Relaxed structures: amorphous Fe68Co19Sc7Ta6

A learned potential made each cell by melting and quenching, and DFT then relaxed it at 0 K.

A cell of the glass, with its volume free (19 Co, 68 Fe, 7 Sc and 6 Ta atoms), relaxed in r2SCAN:
100
Lattice="10.8741 0 0 0 10.8741 0 0 0 10.8741" pbc="T T T"
Fe 0.186 6.294 0.04
Sc 9.558 9.034 0.054
Fe 2.263 10.045 0.055
Co 5.739 4.022 0.396
Fe 9.608 4.128 0.519
Fe 7.155 7.717 0.557
Ta 6.686 10.464 0.713
Fe 7.511 5.33 1.025
Fe 2.36 6.1 1.031
Fe 0.18 0.186 1.112
Fe 1.043 8.275 1.241
Ta 2.489 1.661 1.37
Fe 7.564 2.651 1.384
Fe 3.663 4.036 1.448
Fe 5.037 6.274 1.368
Fe 5.19 1.845 1.733
Fe 4.137 10.285 1.708
Fe 9.468 6.713 1.943
Fe 8.698 0.247 2.085
Fe 10.061 2.197 2.105
Sc 0.703 4.376 2.344
Fe 5.577 8.508 2.314
Fe 3.127 7.984 2.458
Fe 7.913 8.894 2.581
Fe 10.29 9.309 2.673
Fe 1.893 10.392 2.73
Fe 8.692 4.217 2.875
Co 7.255 6.656 3.041
Sc 5.939 4.188 3.248
Fe 3.095 5.507 3.196
Co 0.718 6.85 3.28
Fe 6.111 10.707 3.482
Fe 3.735 0.866 3.643
Co 3.407 3.21 3.574
Fe 7.893 1.8 3.769
Fe 1.381 2.057 3.761
Fe 4.989 6.776 3.858
Fe 10.489 0.469 4.034
Fe 1.134 8.907 4.334
Fe 4.016 9.314 4.318
Fe 9.993 3.028 4.529
Co 8.421 10.321 4.49
Co 5.535 1.959 4.561
Ta 9.358 7.962 4.601
Fe 9.392 5.44 4.783
Fe 2.683 7.124 4.814
Fe 6.536 8.486 4.876
Fe 2.012 0.085 5.123
Sc 1.226 4.73 5.311
Fe 4.045 4.899 5.425
Fe 6.9 5.771 5.385
Co 7.675 3.347 5.487
Fe 3.113 2.333 5.72
Fe 4.344 0.217 6.081
Fe 6.771 0.633 6.126
Fe 9.104 1.283 6.112
Fe 0.636 1.98 6.091
Co 4.66 7.37 6.07
Fe 0.561 7.512 6.184
Fe 5.47 3.192 6.516
Ta 10.787 10.111 6.499
Fe 2.711 8.994 6.568
Co 7.943 9.344 6.64
Fe 8.92 6.859 6.832
Fe 2.559 6.375 7.067
Ta 9.621 3.863 7.172
Fe 5.476 9.287 7.174
Fe 2.121 0.559 7.461
Fe 6.598 7.142 7.501
Co 7.246 4.795 7.608
Co 4.825 5.518 7.569
Fe 7.478 2.229 7.942
Fe 0.121 6.003 7.878
Sc 2.45 3.575 8.029
Fe 4.515 1.499 8.18
Co 10.588 1.757 8.24
Co 9.868 8.476 8.241
Fe 8.848 10.78 8.177
Co 4.055 7.545 8.482
Co 3.633 10.012 8.681
Fe 6.439 10.868 8.734
Fe 5.536 3.749 8.844
Ta 1.386 8.36 8.861
Fe 7.597 8.695 9.096
Fe 1.936 6.014 9.336
Fe 0.333 10.644 9.317
Co 10.766 4.155 9.377
Sc 8.803 6.231 9.497
Co 2.197 1.255 9.667
Fe 6.114 6.226 9.8
Co 7.737 3.843 9.868
Fe 5.404 8.854 9.984
Fe 3.969 5.245 10.099
Fe 6.266 1.879 10.224
Sc 8.937 1.355 10.346
Fe 3.941 2.718 10.297
Co 4.406 0.393 10.485
Fe 0.374 2.246 10.7
Fe 1.844 4.023 10.695
Fe 3.47 7.849 10.809

A cell of the glass, with its volume free (19 Co, 68 Fe, 7 Sc and 6 Ta atoms), relaxed in r2SCAN:
100
Lattice="10.8615 0 0 0 10.8615 0 0 0 10.8615" pbc="T T T"
Fe 8.7 2.037 0.056
Fe 4.724 6.357 0.147
Co 9.706 10.594 0.289
Fe 0.291 3.954 0.508
Fe 10.474 8.321 0.49
Fe 6.262 1.802 0.572
Fe 3.874 8.997 0.627
Sc 3.903 3.712 0.947
Fe 3.945 0.867 1.031
Fe 1.898 2.235 0.965
Sc 1.471 10.425 1.079
Fe 8.758 4.517 1.203
Fe 7.993 8.79 1.244
Fe 5.833 10.25 1.339
Co 0.767 6.068 1.437
Ta 6.724 6.426 1.812
Fe 7.916 0.455 1.954
Sc 10.431 1.758 2.071
Fe 6.139 4.024 2.269
Fe 9.56 6.779 2.27
Sc 3.344 6.676 2.42
Fe 1.005 8.298 2.524
Fe 9.783 9.682 2.607
Fe 5.396 1.689 2.846
Fe 7.924 2.665 2.844
Fe 5.549 8.297 2.756
Fe 1.821 4.095 2.941
Fe 10.26 4.383 3.061
Fe 2.763 1.806 3.218
Sc 3.774 10.141 3.411
Fe 7.894 5.021 3.601
Co 7.048 9.874 3.578
Fe 4.251 3.938 3.729
Co 0.855 6.313 3.753
Co 8.049 7.673 3.808
Fe 9.23 0.759 4.157
Co 5.586 5.943 4.243
Fe 0.701 10.476 4.199
Fe 0.549 2.282 4.395
Fe 10.34 8.277 4.547
Co 6.862 1.11 4.604
Co 1.901 8.219 4.709
Fe 6.408 3.413 4.829
Fe 9.559 5.986 4.883
Fe 4.2 7.954 4.902
Fe 2.936 5.794 5.068
Fe 4.399 1.659 5.177
Ta 9.108 3.251 5.345
Fe 2.611 3.358 5.317
Fe 0.627 4.552 5.264
Fe 6.425 8.093 5.337
Fe 2.061 1.011 5.756
Fe 5.635 10.295 5.945
Fe 7.341 5.864 5.983
Sc 8.494 9.78 5.965
Fe 3.01 9.808 6.073
Fe 0.671 6.709 6.223
Fe 10.419 0.892 6.268
Fe 4.713 4.144 6.371
Co 7.977 1.375 6.664
Fe 4.869 6.476 6.724
Fe 9.307 7.437 6.818
Fe 0.827 2.94 7.009
Fe 2.722 7.622 6.963
Ta 0.527 9.322 6.966
Fe 5.735 1.78 7.105
Fe 9.949 4.994 7.21
Fe 3.295 2.472 7.457
Fe 2.309 5.053 7.483
Ta 7.141 3.901 7.558
Fe 7.042 8.041 7.586
Fe 3.995 0.225 7.741
Co 4.805 8.75 7.663
Fe 1.263 0.77 8.089
Fe 9.578 2.501 8.057
Co 6.803 10.369 8.132
Co 8.304 6.046 8.489
Fe 9.4 0.218 8.564
Co 0.978 7.22 8.627
Fe 6.012 6.159 8.691
Co 4.227 4.585 8.916
Co 0.421 4.318 8.986
Fe 2.718 9.339 8.973
Fe 7.201 1.812 9.075
Fe 3.64 7.007 9.072
Ta 9.016 8.633 9.159
Co 4.81 2.311 9.429
Fe 2.291 3.104 9.529
Co 0.511 9.838 9.57
Fe 9.054 4.135 9.657
Co 2.733 0.763 9.844
Fe 5.15 10.835 9.825
Fe 0.17 1.663 10.102
Ta 6.08 8.368 10.214
Fe 2.203 5.49 10.341
Fe 10.462 6.167 10.252
Fe 7.558 10.648 10.382
Sc 6.574 4.292 10.458
Fe 8.215 6.688 10.681
Co 1.914 7.802 10.813

A cell of the glass, with its volume free (19 Co, 68 Fe, 7 Sc and 6 Ta atoms), relaxed in r2SCAN:
100
Lattice="10.8722 0 0 0 10.8722 0 0 0 10.8722" pbc="T T T"
Fe 9.209 9.239 0.015
Fe 3.498 5.489 0.092
Fe 6.838 10.004 0.078
Fe 0.642 8.459 0.267
Co 1.586 1.946 0.574
Co 2.985 7.956 0.55
Fe 5.547 3.506 0.724
Fe 4.545 10.041 0.716
Co 8.212 2.749 0.94
Fe 8.023 5.225 1.056
Co 1.212 6.043 1.216
Co 7.577 7.933 1.152
Fe 2.038 10.441 1.25
Fe 3.852 1.419 1.387
Fe 5.157 7.517 1.428
Fe 10.499 1.103 1.508
Co 2.84 3.809 1.632
Sc 10.773 3.778 1.801
Fe 8.408 0.027 1.895
Fe 6.386 1.299 1.995
Co 10.485 9.662 2.016
Fe 9.811 7.169 2.145
Fe 5 5.179 2.258
Fe 3.021 6.52 2.477
Co 1.387 8.111 2.473
Fe 6.206 9.352 2.642
Co 6.944 3.841 2.729
Fe 3.655 9.023 2.855
Fe 4.609 2.852 3.045
Fe 2.094 1.768 3.183
Co 9.229 5.011 3.237
Fe 8.639 2.322 3.33
Ta 7.103 6.576 3.265
Fe 8.62 8.98 3.391
Fe 4.703 0.327 3.571
Co 1.643 10.29 3.565
Fe 0.492 6.061 3.89
Fe 4.726 6.777 4.049
Fe 7.289 10.869 4.126
Sc 2.769 4.425 4.172
Fe 0 8.667 4.237
Sc 10.284 0.472 4.367
Fe 6.432 2.13 4.526
Fe 0.158 3.418 4.595
Fe 5.483 4.493 4.629
Fe 9.086 7.074 4.739
Fe 7.896 4.298 4.948
Ta 2.429 7.805 4.941
Fe 5.079 8.865 4.999
Fe 3.127 10.516 5.247
Fe 4.027 1.996 5.323
Fe 7.388 8.873 5.569
Fe 1.492 1.654 5.88
Co 9.223 2.633 5.903
Fe 9.894 5.172 5.912
Fe 6.843 6.26 5.891
Fe 1.469 5.333 6.203
Fe 0.098 7.332 6.216
Fe 9.576 9.411 6.216
Fe 8.079 0.717 6.34
Ta 5.563 0.079 6.377
Sc 4.219 5.934 6.643
Fe 1.18 9.674 6.591
Sc 6.333 3.253 6.937
Fe 3 3.355 6.947
Fe 8.63 7.231 7.149
Fe 3.791 8.91 7.146
Fe 10.488 0.738 7.256
Fe 6.082 8.192 7.498
Fe 2.777 0.349 7.584
Ta 0.121 3.501 7.594
Fe 2.036 7.291 7.577
Co 8.421 4.734 7.687
Co 6.323 5.954 8.242
Fe 4.441 1.886 8.301
Fe 8.74 2.283 8.301
Co 10.695 5.895 8.299
Ta 7.983 9.799 8.345
Fe 2.376 4.939 8.536
Co 6.809 1.052 8.551
Ta 10.632 8.387 8.596
Fe 1.767 2.206 8.875
Fe 4.989 10.297 8.93
Fe 4.765 4.342 8.991
Co 3.956 6.897 9.07
Fe 2.576 9.132 9.357
Fe 7.091 3.817 9.616
Sc 8.125 6.925 9.654
Sc 0.364 0.015 9.83
Fe 1.573 6.735 9.827
Fe 9.467 4.374 9.891
Fe 5.594 8.189 9.929
Fe 3.132 0.552 10.063
Co 10.377 2.306 10.116
Fe 3.445 3.027 10.346
Fe 8.454 0.919 10.429
Fe 1.122 4.232 10.385
Fe 5.575 1.394 10.475
Fe 5.931 5.848 10.701
Co 10.246 6.396 10.815

A cell of the glass, with its volume free (19 Co, 68 Fe, 7 Sc and 6 Ta atoms), relaxed in r2SCAN:
100
Lattice="10.8618 0 0 0 10.8618 0 0 0 10.8618" pbc="T T T"
Fe 3.999 2.792 0.023
Fe 2.298 9.663 0.071
Co 9.949 4.382 0.269
Fe 1.493 4.403 0.36
Co 3.908 5.118 0.373
Fe 6.186 3.859 0.564
Fe 8.42 8.274 0.624
Fe 9.315 10.502 0.55
Co 7.7 5.791 0.744
Fe 1.751 7.043 0.765
Fe 10.269 6.559 1.047
Ta 8.052 1.955 1.113
Fe 4.05 7.397 1.095
Fe 4.843 9.603 1.139
Fe 5.607 1.272 1.454
Fe 0.266 8.983 1.489
Fe 3.324 0.661 1.608
Fe 0.881 0.397 1.678
Co 10.494 2.588 1.894
Fe 7.294 10.2 2.006
Fe 2 2.628 2.115
Co 4.229 3.301 2.21
Fe 5.481 5.462 2.161
Fe 2.867 5.244 2.544
Sc 6.608 7.748 2.599
Fe 2.749 9.128 2.602
Fe 0.576 4.599 2.682
Sc 8.768 4.969 2.748
Co 9.433 0.189 2.929
Fe 9.26 8.678 2.922
Fe 6.526 3.346 2.965
Fe 4.199 6.97 3.53
Sc 0.685 7.199 3.508
Fe 5.074 10.161 3.494
Fe 7.073 1.044 3.592
Fe 2.458 0.645 3.821
Co 8.867 2.544 3.764
Fe 0.186 1.659 3.944
Fe 4.628 1.668 3.87
Fe 0.771 9.916 3.896
Fe 4.459 4.199 4.412
Fe 7.648 9.667 4.41
Fe 6.414 5.486 4.456
Ta 2.109 3.095 4.76
Co 10.686 4.78 4.913
Fe 2.277 5.595 4.947
Fe 2.801 8.062 5.043
Fe 6.417 2.746 5.285
Sc 8.674 6.902 5.253
Fe 8.429 4.117 5.377
Fe 9.971 9.213 5.368
Sc 5.706 8.352 5.64
Fe 3.438 10.282 5.626
Fe 5.969 0.239 5.654
Ta 8.978 0.762 5.668
Fe 4.441 6.185 5.828
Fe 1.056 0.541 6.006
Fe 3.865 1.687 6.189
Co 10.557 2.835 6.187
Co 0.478 6.738 6.197
Fe 1.24 8.951 6.526
Co 8.064 9.152 6.72
Co 6.604 4.869 6.758
Fe 3.846 4.113 6.898
Co 1.21 4.578 6.928
Fe 8.463 2.597 7.319
Fe 9.552 5.2 7.312
Co 2.585 6.491 7.266
Fe 1.818 2.408 7.447
Fe 3.62 8.577 7.425
Fe 6.013 2.456 7.558
Fe 7.246 0.244 7.683
Fe 9.892 7.689 7.687
Fe 7.49 6.804 7.832
Fe 10.316 10.034 7.788
Fe 4.863 10.841 7.945
Fe 5.078 6.516 8.053
Co 10.689 1.392 8.166
Co 6.158 8.857 8.175
Fe 2.325 10.805 8.211
Fe 3.879 2.148 8.575
Fe 0.005 3.597 8.847
Co 1.628 8.558 8.868
Fe 2.644 4.271 9.029
Fe 8.374 8.935 9.118
Fe 5.154 4.321 9.18
Sc 0.637 6.105 9.183
Fe 8.636 0.988 9.309
Sc 7.939 4.07 9.36
Fe 3.27 6.723 9.61
Fe 8.924 6.519 9.748
Fe 4.266 8.939 9.697
Fe 6.171 1.905 9.825
Co 0.254 10.606 9.976
Co 10.524 8.393 10.141
Fe 4.142 0.409 10.245
Ta 1.787 1.774 10.256
Ta 6.108 6.997 10.323
Ta 6.684 10.305 10.378
Fe 10.213 2.009 10.621
